Relaxed crystal structures

TlLuSe2 (R-3m), relaxed in PBE:
{"group": "R-3m", "cell": {"a": 4.113, "c": 23.382}, "sites": [["Tl", "3a", 0, 0, 0], ["Lu", "3b", 0, 0, 0.5], ["Se", "6c", 0, 0, 0.2334]]}

TlNdTe2 (R-3m), relaxed in PBE:
{"group": "R-3m", "cell": {"a": 4.575, "c": 24.566}, "sites": [["Tl", "3a", 0, 0, 0], ["Nd", "3b", 0, 0, 0.5], ["Te", "6c", 0, 0, 0.2401]]}

Tl3TaTe4 (I-43m), relaxed in PBE:
{"group": "I-43m", "cell": {"a": 8.471}, "sites": [["Tl", "6b", 0, 0.5, 0.5], ["Ta", "2a", 0, 0, 0], ["Te", "8c", 0.1789, 0.1789, 0.1789]]}

CsTlSe (Pnma), relaxed in PBE:
{"group": "Pnma", "cell": {"a": 8.553, "b": 4.625, "c": 12.44}, "sites": [["Cs", "4c", -0.0085, 0.25, 0.6957], ["Tl", "4c", 0.1709, 0.25, 0.0508], ["Se", "4c", 0.8256, 0.25, 0.1073]]}

CsKSe (Pnma), relaxed in PBE:
{"group": "Pnma", "cell": {"a": 9.01, "b": 5.368, "c": 9.936}, "sites": [["Cs", "4c", 0.022, 0.25, 0.6782], ["K", "4c", 0.145, 0.25, 0.0744], ["Se", "4c", 0.7756, 0.25, 0.1095]]}

CsTlTe (Pnma), relaxed in PBE:
{"group": "Pnma", "cell": {"a": 8.954, "b": 5.224, "c": 11.693}, "sites": [["Cs", "4c", 0.0211, 0.25, 0.6858], ["Tl", "4c", 0.1514, 0.25, 0.0715], ["Te", "4c", 0.7911, 0.25, 0.095]]}

CsTlTe2 (I4/mcm), relaxed in PBE:
{"group": "I4/mcm", "cell": {"a": 9.365, "c": 7.812}, "sites": [["Cs", "4a", 0, 0, 0.25], ["Tl", "4b", 0, 0.5, 0.25], ["Te", "8h", 0.1658, 0.6658, 0]]}

CsPtTl (Pnma), relaxed in PBE:
{"group": "Pnma", "cell": {"a": 8.657, "b": 5.037, "c": 8.589}, "sites": [["Cs", "4c", 0.0172, 0.25, 0.665], ["Tl", "4c", 0.1492, 0.25, 0.0763], ["Pt", "4c", 0.8179, 0.25, 0.11]]}
